Relaxed structures from a DFT study of a vacancy of Hf next to a vacancy of O in HfSiO4 (I41/amd)

They can include metastable forms and reference structures, such as a clean host or a free molecule. Learned potentials proposed many of the starting structures, and made any amorphous part.

The perfect supercell (60 Hf, 240 O and 60 Si atoms), relaxed in r2SCAN:
360
Lattice="-6.5813 -13.1625 5.9707 -9.8719 9.8719 -8.956 0 -13.1625 -11.9414" pbc="T T T"
O -9.872 -4.505 -18.988
O -9.872 -2.076 -18.988
Si -9.872 -3.29 -17.912
O -11.087 -6.581 -17.495
O -8.658 -6.581 -17.495
O -11.087 -9.872 -16.836
O -11.087 -3.29 -16.836
O -8.658 -3.291 -16.836
Hf -13.163 -9.872 -16.419
Si -9.872 -6.581 -16.419
Si -9.872 0 -16.419
O -13.163 -11.948 -16.003
O -13.163 -7.796 -16.003
O -6.582 -7.796 -16.003
O -6.582 -5.366 -16.003
O -9.872 -11.948 -15.343
O -9.872 -7.796 -15.343
O -9.872 -5.366 -15.343
O -9.872 -1.214 -15.343
O -9.872 1.215 -15.343
Si -13.163 -13.162 -14.927
Hf -9.872 -9.872 -14.927
Si -6.582 -6.581 -14.927
Hf -9.872 -3.29 -14.927
O -14.378 -9.872 -14.51
O -11.948 -9.872 -14.51
O -7.796 -9.872 -14.51
O -5.367 -9.872 -14.51
O -11.948 -3.291 -14.51
O -7.796 -3.29 -14.51
O -14.378 -13.162 -13.851
O -11.948 -13.162 -13.851
O -7.796 -13.162 -13.851
O -11.948 -6.581 -13.851
O -7.796 -6.581 -13.851
O -5.367 -6.581 -13.851
O -7.796 0 -13.851
Si -13.163 -16.453 -13.434
Hf -9.872 -13.162 -13.434
Si -13.163 -9.872 -13.434
Si -6.582 -9.872 -13.434
Hf -9.872 -6.581 -13.434
Si -6.582 -3.29 -13.434
Hf -9.872 0 -13.434
O -9.872 -15.238 -13.017
O -9.872 -11.086 -13.017
O -3.291 -11.086 -13.017
O -9.872 -8.657 -13.017
O -3.291 -8.657 -13.017
O -9.872 -4.505 -13.017
O -9.872 -2.076 -13.017
O -9.872 2.076 -13.017
O -9.872 4.505 -13.017
O -13.163 -17.668 -12.358
O -13.163 -15.238 -12.358
O -6.582 -15.238 -12.358
O -13.163 -11.086 -12.358
O -6.582 -11.086 -12.358
O -13.163 -8.657 -12.358
O -6.582 -8.657 -12.358
O -13.163 -4.505 -12.358
O -6.582 -4.505 -12.358
O -6.582 -2.076 -12.358
Si -9.872 -16.453 -11.941
Hf -13.163 -13.162 -11.941
Hf -6.582 -13.162 -11.941
Si -9.872 -9.872 -11.941
Si -3.291 -9.872 -11.941
Hf -13.163 -6.581 -11.941
Hf -6.582 -6.581 -11.941
Si -9.872 -3.29 -11.941
Hf -6.582 0 -11.941
Si -9.872 3.291 -11.941
O -15.239 -13.162 -11.525
O -11.087 -13.162 -11.525
O -8.658 -13.162 -11.525
O -4.506 -13.162 -11.525
O -2.076 -13.162 -11.525
O -11.087 -6.581 -11.525
O -8.658 -6.581 -11.525
O -4.506 -6.581 -11.525
O -11.087 0 -11.525
O -8.658 0 -11.525
O -11.087 -16.453 -10.865
O -8.658 -16.453 -10.865
O -4.506 -16.453 -10.865
O -15.239 -9.872 -10.865
O -11.087 -9.872 -10.865
O -8.658 -9.872 -10.865
O -4.506 -9.872 -10.865
O -2.076 -9.872 -10.865
O -11.087 -3.29 -10.865
O -8.658 -3.29 -10.865
O -4.506 -3.29 -10.865
O -11.087 3.291 -10.865
O -8.658 3.291 -10.865
Si -9.872 -19.744 -10.449
Hf -13.163 -16.453 -10.449
Hf -6.582 -16.453 -10.449
Si -9.872 -13.162 -10.449
Si -3.291 -13.162 -10.449
Hf -13.163 -9.872 -10.449
Hf -6.582 -9.872 -10.449
Si -9.872 -6.581 -10.449
Si -3.291 -6.581 -10.449
Hf -13.163 -3.29 -10.449
Hf -6.582 -3.29 -10.449
Si -9.872 0 -10.449
Si -9.872 6.581 -10.449
O -6.582 -18.529 -10.032
O -13.163 -14.377 -10.032
O -6.582 -14.377 -10.032
O -13.163 -11.948 -10.032
O -6.582 -11.948 -10.032
O -13.163 -7.796 -10.032
O -6.582 -7.796 -10.032
O -13.163 -5.366 -10.032
O -6.582 -5.366 -10.032
O -13.163 -1.214 -10.032
O -6.582 -1.215 -10.032
O -6.582 1.215 -10.032
O -9.872 -20.958 -9.373
O -9.872 -18.529 -9.373
O -3.291 -18.529 -9.373
O -9.872 -14.377 -9.373
O -3.291 -14.377 -9.373
O -9.872 -11.948 -9.373
O -3.291 -11.948 -9.373
O -9.872 -7.796 -9.373
O -3.291 -7.796 -9.373
O -9.872 -5.366 -9.373
O -3.291 -5.366 -9.373
O -9.872 -1.214 -9.373
O -9.872 1.215 -9.373
O -9.872 5.367 -9.373
O -9.872 7.796 -9.373
Si -6.582 -19.744 -8.956
Hf -9.872 -16.453 -8.956
Hf -3.291 -16.453 -8.956
Si -13.163 -13.162 -8.956
Si -6.582 -13.162 -8.956
Hf -9.872 -9.872 -8.956
Hf -3.291 -9.872 -8.956
Si -13.163 -6.581 -8.956
Si -6.582 -6.581 -8.956
Hf -9.872 -3.29 -8.956
Hf -3.291 -3.291 -8.956
Si -6.582 0 -8.956
Hf -9.872 3.291 -8.956
O -11.948 -16.453 -8.539
O -7.796 -16.453 -8.539
O -5.367 -16.453 -8.539
O -14.378 -9.872 -8.539
O -11.948 -9.872 -8.539
O -7.796 -9.872 -8.539
O -5.367 -9.872 -8.539
O -1.215 -9.872 -8.539
O -14.378 -3.29 -8.539
O -11.948 -3.29 -8.539
O -7.796 -3.29 -8.539
O -5.367 -3.291 -8.539
O -11.948 3.291 -8.539
O -7.796 3.291 -8.539
O -7.796 -19.744 -7.88
O -5.367 -19.744 -7.88
O -11.948 -13.162 -7.88
O -7.796 -13.162 -7.88
O -5.367 -13.162 -7.88
O -14.378 -6.581 -7.88
O -11.948 -6.581 -7.88
O -7.796 -6.581 -7.88
O -5.367 -6.581 -7.88
O -1.215 -6.581 -7.88
O -11.948 0 -7.88
O -7.796 0 -7.88
O -5.367 0 -7.88
O -7.796 6.581 -7.88
Si -6.582 -23.034 -7.463
Hf -9.872 -19.744 -7.463
Si -6.582 -16.453 -7.463
Hf -9.872 -13.162 -7.463
Hf -3.291 -13.162 -7.463
Si -13.163 -9.872 -7.463
Si -6.582 -9.872 -7.463
Hf -9.872 -6.581 -7.463
Hf -3.291 -6.581 -7.463
Si -13.163 -3.29 -7.463
Si -6.582 -3.29 -7.463
Hf -9.872 0 -7.463
Si -6.582 3.291 -7.463
Hf -9.872 6.581 -7.463
O -9.872 -17.668 -7.047
O -9.872 -15.238 -7.047
O -3.291 -15.238 -7.047
O -9.872 -11.086 -7.047
O -3.291 -11.086 -7.047
O -9.872 -8.657 -7.047
O -3.291 -8.657 -7.047
O -9.872 -4.505 -7.047
O -3.291 -4.505 -7.047
O -9.872 -2.076 -7.047
O -3.291 -2.076 -7.047
O -9.872 2.076 -7.047
O -9.872 4.505 -7.047
O -6.582 -24.249 -6.387
O -6.582 -21.82 -6.387
O -6.582 -17.668 -6.387
O -6.582 -15.238 -6.387
O -13.163 -11.086 -6.387
O -6.582 -11.086 -6.387
O -13.163 -8.657 -6.387
O -6.582 -8.657 -6.387
O -13.163 -4.505 -6.387
O -6.582 -4.505 -6.387
O -13.163 -2.076 -6.387
O -6.582 -2.076 -6.387
O -13.163 2.076 -6.387
O -6.582 2.076 -6.387
O -6.582 4.505 -6.387
Hf -6.582 -19.744 -5.971
Si -9.872 -16.453 -5.971
Si -3.291 -16.453 -5.971
Hf -6.582 -13.162 -5.971
Si -9.872 -9.872 -5.971
Si -3.291 -9.872 -5.971
Hf -13.163 -6.581 -5.971
Hf -6.582 -6.581 -5.971
Hf 0 -6.581 -5.971
Si -9.872 -3.29 -5.971
Si -3.291 -3.29 -5.971
Hf -13.163 0 -5.971
Hf -6.582 0 -5.971
Si -9.872 3.291 -5.971
Hf -6.582 6.581 -5.971
O -8.658 -19.744 -5.554
O -11.087 -13.162 -5.554
O -8.658 -13.162 -5.554
O -4.506 -13.162 -5.554
O -15.239 -6.581 -5.554
O -11.087 -6.581 -5.554
O -8.658 -6.581 -5.554
O -4.506 -6.581 -5.554
O -2.076 -6.581 -5.554
O -11.087 0 -5.554
O -8.658 0 -5.554
O -4.506 0 -5.554
O -8.658 -16.453 -4.895
O -4.506 -16.453 -4.895
O -11.087 -9.872 -4.895
O -8.658 -9.872 -4.895
O -4.506 -9.872 -4.895
O -2.076 -9.872 -4.895
O -15.239 -3.29 -4.895
O -11.087 -3.29 -4.895
O -8.658 -3.29 -4.895
O -4.506 -3.29 -4.895
O -2.076 -3.291 -4.895
O -8.658 3.291 -4.895
O -4.506 3.291 -4.895
Hf -6.582 -23.034 -4.478
Hf -6.582 -16.453 -4.478
Si -9.872 -13.162 -4.478
Si -3.291 -13.162 -4.478
Hf -13.163 -9.872 -4.478
Hf -6.582 -9.872 -4.478
Si -9.872 -6.581 -4.478
Si -3.291 -6.581 -4.478
Hf -13.163 -3.29 -4.478
Hf -6.582 -3.29 -4.478
Si -9.872 0 -4.478
Si -3.291 0 -4.478
Hf -6.582 3.291 -4.478
O -6.582 -20.958 -4.061
O -6.582 -18.529 -4.061
O -6.582 -14.377 -4.061
O -6.582 -11.948 -4.061
O -13.163 -7.796 -4.061
O -6.582 -7.796 -4.061
O -13.163 -5.366 -4.061
O -6.582 -5.366 -4.061
O -13.163 -1.214 -4.061
O -6.582 -1.214 -4.061
O -6.582 1.215 -4.061
O -9.872 -14.377 -3.402
O -9.872 -11.948 -3.402
O -3.291 -11.948 -3.402
O -9.872 -7.796 -3.402
O -3.291 -7.796 -3.402
O -9.872 -5.366 -3.402
O -3.291 -5.366 -3.402
O -9.872 -1.214 -3.402
O -3.291 -1.215 -3.402
O -3.291 1.215 -3.402
Si -6.582 -19.744 -2.985
Si -6.582 -13.162 -2.985
Hf -9.872 -9.872 -2.985
Hf -3.291 -9.872 -2.985
Si -13.163 -6.581 -2.985
Si -6.582 -6.581 -2.985
Hf -9.872 -3.29 -2.985
Hf -3.291 -3.29 -2.985
Si -6.582 0 -2.985
Hf -3.291 3.291 -2.985
O -7.796 -16.453 -2.569
O -5.367 -16.453 -2.569
O -11.948 -9.872 -2.569
O -7.796 -9.872 -2.569
O -5.367 -9.872 -2.569
O -14.378 -3.29 -2.569
O -11.948 -3.291 -2.569
O -7.796 -3.29 -2.569
O -5.367 -3.29 -2.569
O -1.215 -3.29 -2.569
O -7.796 -13.162 -1.909
O -5.367 -13.162 -1.909
O -11.948 -6.581 -1.909
O -7.796 -6.581 -1.909
O -5.367 -6.581 -1.909
O -5.367 0 -1.909
O -1.215 0 -1.909
Si -6.582 -16.453 -1.493
Hf -9.872 -13.162 -1.493
Si -6.582 -9.872 -1.493
Hf -9.872 -6.581 -1.493
Hf -3.291 -6.581 -1.493
Si -6.582 -3.29 -1.493
Hf -3.291 0 -1.493
O -9.872 -11.086 -1.076
O -9.872 -8.657 -1.076
O -3.291 -8.657 -1.076
O -9.872 -4.505 -1.076
O -3.291 -4.505 -1.076
O -3.291 -2.076 -1.076
O -6.582 -17.668 -0.417
O -6.582 -15.238 -0.417
O -6.582 -11.086 -0.417
O -6.582 -8.657 -0.417
O -6.582 -4.505 -0.417
Hf -6.582 -13.162 0
Si -9.872 -9.872 0
Si -3.291 -9.872 0
Hf -6.582 -6.581 0
Si -3.291 -3.29 0
Hf 0 0 0
O -8.658 -13.162 0.417
O -11.087 -6.581 0.417
O -8.658 -6.581 0.417
O -4.506 -6.581 0.417
O -8.658 -9.872 1.076
O -4.506 -9.872 1.076
O -2.076 -3.291 1.076
Hf -6.582 -16.453 1.493
Hf -6.582 -9.872 1.493
Si -3.291 -6.581 1.493
O -6.582 -14.377 1.909
O -6.582 -11.948 1.909
O -6.582 -7.796 1.909
Si -6.582 -13.162 2.985
O -7.796 -9.872 3.402
O -5.367 -9.872 3.402

A periodic cell (59 Hf, 239 O and 60 Si atoms), relaxed in r2SCAN:
358
Lattice="-6.5813 -13.1625 5.9707 -9.8719 9.8719 -8.956 0 -13.1625 -11.9414" pbc="T T T"
Hf -9.87 -3.299 -20.884
O -9.876 -4.506 -18.982
O -9.877 -2.08 -18.984
Si -9.871 -3.293 -17.907
O -11.079 -6.583 -17.482
O -8.649 -6.577 -17.489
O -11.081 -9.869 -16.83
O -11.088 -3.286 -16.834
O -8.655 -3.288 -16.835
Hf -13.154 -9.873 -16.409
Si -9.86 -6.581 -16.41
Si -9.884 -0.002 -16.42
O -13.163 -11.948 -15.99
O -6.577 -7.805 -15.993
O -6.573 -5.368 -16.01
O -9.875 -11.952 -15.342
O -9.856 -7.797 -15.337
O -9.869 -5.363 -15.34
O -9.89 -1.212 -15.341
O -9.913 1.217 -15.345
Si -13.166 -13.168 -14.922
Hf -9.868 -9.871 -14.922
Si -13.16 -6.583 -14.916
Si -6.576 -6.579 -14.929
Hf -9.865 -3.292 -14.92
O -14.373 -9.876 -14.509
O -11.944 -9.871 -14.505
O -7.791 -9.926 -14.494
O -5.364 -9.919 -14.496
O -11.949 -3.279 -14.506
O -7.791 -3.279 -14.518
O -7.787 -13.188 -13.893
O -7.788 -6.566 -13.85
O -5.353 -6.566 -13.866
O -7.82 0.011 -13.862
O -14.377 -13.17 -13.842
O -11.948 -13.169 -13.846
O -11.942 -6.586 -13.849
Hf -9.884 -13.161 -13.451
Si -13.153 -16.449 -13.435
Si -13.16 -9.874 -13.431
Si -6.577 -9.923 -13.422
Hf -9.866 -6.578 -13.42
Si -6.576 -3.269 -13.443
Hf -9.904 -0.006 -13.44
O -9.819 -15.235 -13.028
O -9.868 -11.092 -13.023
O -3.293 -11.083 -13.023
O -9.87 -8.663 -13.019
O -3.287 -8.654 -13.033
O -9.869 -4.495 -13.022
O -9.878 -2.071 -13.023
O -9.959 2.083 -13.037
O -9.954 4.486 -13.026
O -13.154 -17.663 -12.358
O -6.61 -15.287 -12.412
O -13.152 -15.236 -12.355
O -13.166 -11.093 -12.361
O -13.164 -8.662 -12.353
O -6.579 -8.656 -12.396
O -13.155 -4.502 -12.351
O -6.574 -4.484 -12.371
O -6.579 -2.056 -12.372
O -6.576 -11.113 -12.282
Hf -6.583 -13.248 -12.082
Si -9.853 -16.451 -11.954
Si -3.289 -9.866 -11.952
Hf -13.16 -13.163 -11.933
Si -9.874 -9.878 -11.944
Hf -13.15 -6.581 -11.928
Hf -6.573 -6.524 -11.94
Si -9.872 -3.284 -11.94
Hf -6.599 0.006 -11.94
Si -9.905 3.28 -11.936
O -4.48 -6.568 -11.563
O -15.243 -13.165 -11.517
O -11.059 -13.159 -11.53
O -8.61 -13.113 -11.524
O -4.552 -13.115 -11.516
O -2.102 -13.144 -11.516
O -11.077 -6.574 -11.546
O -8.652 -6.575 -11.522
O -11.103 0 -11.53
O -8.68 0.018 -11.539
O -11.07 -16.444 -10.879
O -8.636 -16.446 -10.875
O -4.512 -16.402 -10.851
O -15.244 -9.888 -10.854
O -11.092 -9.904 -10.875
O -8.646 -9.868 -10.882
O -4.513 -9.858 -10.882
O -2.078 -9.89 -10.876
O -11.093 -3.268 -10.877
O -8.652 -3.277 -10.878
O -4.5 -3.285 -10.877
O -8.667 3.283 -10.889
O -11.088 3.263 -10.831
Si -9.846 -19.739 -10.483
Hf -13.155 -16.454 -10.457
Hf -6.574 -16.472 -10.454
Si -9.842 -13.145 -10.454
Hf -13.17 -9.869 -10.451
Hf -6.588 -9.68 -10.518
Si -3.26 -6.57 -10.504
Si -9.886 0 -10.45
Si -3.322 -13.144 -10.444
Si -9.875 -6.572 -10.44
Hf -13.151 -3.295 -10.435
Hf -6.582 -3.287 -10.437
Si -9.865 6.577 -10.442
O -6.581 -14.231 -10.113
O -6.526 -7.728 -10.095
O -6.568 -18.521 -10.032
O -13.162 -14.376 -10.034
O -13.173 -11.951 -10.039
O -13.145 -7.8 -10.027
O -13.15 -5.374 -10.029
O -6.529 -5.341 -10.043
O -13.156 -1.219 -10.023
O -6.587 -1.193 -10.042
O -6.587 1.231 -10.045
O -9.853 -20.951 -9.399
O -9.838 -18.522 -9.405
O -3.29 -18.514 -9.36
O -9.856 -14.372 -9.39
O -3.3 -14.36 -9.367
O -9.827 -11.943 -9.364
O -3.347 -11.936 -9.358
O -9.941 -7.821 -9.423
O -3.208 -7.795 -9.443
O -9.92 -5.332 -9.413
O -3.217 -5.349 -9.437
O -9.878 -1.211 -9.376
O -9.884 1.216 -9.374
O -9.875 5.363 -9.364
O -9.864 7.791 -9.362
O -6.591 -11.671 -9.334
Si -6.565 -19.752 -8.972
Hf -9.871 -16.445 -8.968
Si -13.179 -13.16 -8.958
Hf -9.905 -9.83 -8.954
Hf -3.29 -9.848 -8.965
Hf -9.867 -3.307 -8.955
Hf -3.304 -3.278 -8.965
Si -6.584 0.019 -8.966
Hf -3.277 -16.437 -8.94
Si -6.585 -13.247 -8.851
Si -13.13 -6.585 -8.94
Si -6.555 -6.549 -8.909
Si -13.16 -0.007 -8.947
Hf -9.862 3.285 -8.949
O -11.943 -16.448 -8.553
O -7.78 -16.419 -8.552
O -11.993 -9.897 -8.555
O -7.791 -3.27 -8.554
O -5.368 -3.264 -8.554
O -5.371 -16.421 -8.545
O -14.434 -9.874 -8.533
O -1.222 -9.885 -8.543
O -7.836 -9.709 -8.517
O -5.346 -9.718 -8.521
O -14.38 -3.297 -8.529
O -11.955 -3.276 -8.541
O -11.939 3.291 -8.508
O -7.795 3.292 -8.547
O -7.906 -6.603 -8.107
Si -6.595 -10.556 -7.97
O -5.248 -6.598 -7.99
O -7.782 -19.761 -7.907
O -5.355 -19.76 -7.89
O -11.96 -13.159 -7.888
O -14.381 -6.595 -7.897
O -11.937 -6.575 -7.854
O -1.206 -6.587 -7.858
O -11.951 0.002 -7.867
O -7.8 0.035 -7.893
O -5.365 0.034 -7.895
O -7.791 6.583 -7.867
O -7.807 -13.331 -7.807
O -5.36 -13.322 -7.806
Hf -3.321 -6.558 -7.597
Si -6.579 -23.047 -7.463
Hf -9.859 -19.737 -7.497
Si -6.577 -16.473 -7.46
Hf -9.897 -13.166 -7.458
Si -13.2 -9.875 -7.47
Si -13.161 -3.289 -7.458
Si -6.582 -3.279 -7.458
Hf -9.871 -0.004 -7.468
Si -6.581 3.305 -7.47
Hf -9.862 6.577 -7.454
Hf -3.277 -13.16 -7.441
Hf -9.75 -6.574 -7.397
O -9.853 -17.66 -7.069
O -9.889 -15.24 -7.059
O -9.944 -8.675 -7.065
O -3.308 -8.629 -7.071
O -9.896 -4.479 -7.065
O -3.32 -4.494 -7.081
O -3.3 -17.665 -7.041
O -3.275 -15.238 -7.037
O -9.847 -11.099 -7.048
O -3.332 -11.071 -7.049
O -9.87 -2.058 -7.041
O -3.27 -2.069 -7.05
O -9.866 2.078 -7.043
O -9.864 4.507 -7.036
O -6.591 -11.104 -6.47
O -6.582 -24.26 -6.386
O -6.577 -21.834 -6.387
O -6.575 -17.701 -6.407
O -13.179 -11.09 -6.398
O -13.182 -8.668 -6.39
O -13.175 -4.497 -6.379
O -13.166 -2.072 -6.383
O -6.568 -1.998 -6.438
O -13.153 2.081 -6.366
O -6.579 2.097 -6.389
O -6.583 4.514 -6.388
O -6.574 -15.292 -6.345
O -6.588 -4.397 -6.327
Hf -6.57 -19.767 -5.986
Si -9.868 -16.452 -5.98
Si -9.861 -9.871 -5.983
Si -3.339 -9.837 -5.987
Hf -13.147 -6.58 -5.983
Hf -0.046 -6.586 -5.962
Si -9.873 -3.285 -5.977
Si -3.272 -3.294 -5.984
Hf -13.158 -0.003 -5.964
Hf -6.582 0.017 -5.995
Si -9.866 3.289 -5.965
Hf -6.586 -13.257 -5.913
O -8.634 -19.74 -5.609
O -11.093 -13.154 -5.559
O -15.246 -6.602 -5.56
O -8.73 -6.583 -5.589
O -2.447 -6.557 -5.603
O -8.655 0.013 -5.557
O -4.502 0.006 -5.556
O -8.661 -13.17 -5.532
O -4.505 -13.163 -5.531
O -11.176 -6.591 -5.477
O -11.088 0.003 -5.549
O -4.987 -6.194 -5.011
O -4.503 -16.46 -4.885
O -8.648 -16.443 -4.91
O -11.068 -9.886 -4.891
O -8.617 -9.864 -4.936
O -2.131 -9.857 -4.895
O -4.581 -9.829 -4.941
O -15.241 -3.3 -4.877
O -11.088 -3.289 -4.896
O -8.668 -3.27 -4.892
O -4.462 -3.254 -4.884
O -2.058 -3.308 -4.902
O -8.653 3.29 -4.885
O -4.505 3.311 -4.892
Hf -6.552 -3.316 -4.603
Hf -6.582 -23.045 -4.478
Hf -6.581 -16.502 -4.463
Si -9.886 -13.156 -4.473
Si -3.286 -13.155 -4.463
Hf -13.161 -9.86 -4.494
Si -9.881 -6.591 -4.502
Hf -13.158 -3.3 -4.475
Si -9.869 -0.002 -4.482
Si -3.288 0.011 -4.482
Hf -6.579 3.289 -4.48
Hf -6.603 -9.975 -4.402
Si -3.452 -6.489 -4.352
O -6.589 -20.976 -4.057
O -6.584 -18.558 -4.063
O -6.577 -12.024 -4.064
O -5.951 -5.553 -4.084
O -13.166 -1.216 -4.058
O -6.578 -1.243 -4.102
O -6.572 1.206 -4.078
O -6.577 -14.427 -4.037
O -6.603 -8.052 -3.962
O -13.195 -7.805 -4.05
O -13.197 -5.358 -4.045
O -9.883 -14.371 -3.4
O -9.873 -11.942 -3.401
O -3.302 -11.934 -3.4
O -9.865 -7.801 -3.391
O -3.365 -7.777 -3.378
O -9.898 -5.376 -3.399
O -9.867 -1.215 -3.403
O -3.271 -1.193 -3.395
O -3.291 1.224 -3.402
O -3.206 -5.332 -3.27
Si -6.58 -19.766 -2.978
Si -6.578 -13.216 -2.957
Hf -9.881 -9.865 -2.984
Hf -3.304 -9.862 -2.976
Si -6.481 -6.791 -3.026
Si -13.166 -6.582 -2.987
Hf -9.856 -3.311 -3.008
Hf -3.278 -3.258 -2.969
Si -6.575 -0.031 -3.042
O -7.796 -16.471 -2.569
O -5.365 -16.484 -2.557
O -11.947 -9.86 -2.571
O -7.751 -3.45 -2.637
O -14.378 -3.28 -2.557
O -11.938 -3.285 -2.566
O -5.33 -3.307 -2.571
O -1.214 -3.274 -2.551
O -7.811 -10.018 -2.541
O -5.367 -9.994 -2.534
O -7.738 -6.503 -2.034
O -7.797 -13.183 -1.898
O -5.363 -13.189 -1.894
O -5.338 -6.728 -1.858
O -11.944 -6.584 -1.914
O -5.368 -0.031 -1.946
O -1.214 -0.008 -1.895
Si -6.584 -16.474 -1.488
Hf -9.878 -13.158 -1.491
Si -6.593 -9.939 -1.472
Hf -9.853 -6.575 -1.543
Si -6.562 -3.365 -1.537
Hf -3.273 0.017 -1.499
Hf -3.273 -6.574 -1.426
O -9.896 -11.086 -1.067
O -9.845 -8.655 -1.082
O -3.278 -8.666 -1.067
O -9.854 -4.504 -1.083
O -3.293 -2.05 -1.057
O -3.294 -4.492 -1.015
O -6.604 -17.691 -0.413
O -6.581 -15.259 -0.412
O -6.578 -11.121 -0.37
O -6.62 -8.69 -0.44
O -6.538 -4.533 -0.41
Hf -6.578 -13.189 0.021
Si -9.871 -9.866 -0.001
Hf -13.148 -6.578 -0.005
Hf -6.561 -6.609 -0.027
Si -3.288 -3.262 0.023
O -8.653 -13.155 0.421
O -11.07 -6.579 0.398
O -8.633 -6.582 0.368
O -4.498 -6.581 0.449
O -8.659 -9.88 1.079
O -4.509 -9.866 1.078
O -2.076 -3.263 1.101
Hf -6.572 -16.461 1.5
Hf -6.581 -9.888 1.501
Si -3.282 -6.575 1.521
O -6.584 -14.385 1.919
O -6.581 -11.957 1.935
O -6.57 -7.797 1.884
Si -6.577 -13.174 3.001
Hf -9.869 -9.863 2.978
O -7.795 -9.876 3.403
O -5.366 -9.874 3.404
